Relaxed crystal structures

Li3Ba2TaN4 (C2/c), relaxed in r2SCAN:
{"group": "C2/c", "cell": {"a": 11.255, "b": 5.654, "c": 11.364, "beta": 121.46}, "sites": [["Ba", "8f", 0.2906, 0.0294, 0.389], ["Ta", "4e", 0, 0.3847, 0.25], ["Li", "4e", 0, 0.8642, 0.25], ["Li", "8f", 0.3837, 0.5399, 0.4552], ["N", "8f", 0.1652, 0.5872, 0.3374], ["N", "8f", 0.0006, 0.1777, 0.1132]]}

Ba3CuTaN4 (P4/nmm), relaxed in r2SCAN:
{"group": "P4/nmm", "origin": 2, "cell": {"a": 4.067, "c": 21.359}, "sites": [["Ba", "2c", 0.25, 0.25, 0.857], ["Ba", "2c", 0.25, 0.25, 0.2701], ["Ba", "2c", 0.25, 0.25, 0.4429], ["Ta", "2c", 0.25, 0.25, 0.0297], ["Cu", "2c", 0.25, 0.25, 0.655], ["N", "2a", 0.75, 0.25, 0], ["N", "2c", 0.25, 0.25, 0.1148], ["N", "2c", 0.25, 0.25, 0.7427], ["N", "2c", 0.25, 0.25, 0.5713]]}

Ba2TiSnN4 (P4/nmm), relaxed in r2SCAN:
{"group": "P4/nmm", "origin": 2, "cell": {"a": 4.047, "c": 16.502}, "sites": [["Ba", "2c", 0.25, 0.25, 0.8414], ["Ba", "2c", 0.25, 0.25, 0.3179], ["Ti", "2c", 0.25, 0.25, 0.0381], ["Sn", "2c", 0.25, 0.25, 0.5527], ["N", "2a", 0.75, 0.25, 0], ["N", "2c", 0.25, 0.25, 0.1477], ["N", "2c", 0.25, 0.25, 0.6756], ["N", "2b", 0.75, 0.25, 0.5]]}

Ba3CdTiN4 (P4/nmm), relaxed in r2SCAN:
{"group": "P4/nmm", "origin": 2, "cell": {"a": 4.06, "c": 21.935}, "sites": [["Ba", "2c", 0.25, 0.25, 0.8803], ["Ba", "2c", 0.25, 0.25, 0.2371], ["Ba", "2c", 0.25, 0.25, 0.444], ["Ti", "2c", 0.25, 0.25, 0.0284], ["Cd", "2c", 0.25, 0.25, 0.6602], ["N", "2a", 0.75, 0.25, 0], ["N", "2c", 0.25, 0.25, 0.1107], ["N", "2c", 0.25, 0.25, 0.7537], ["N", "2c", 0.25, 0.25, 0.5669]]}
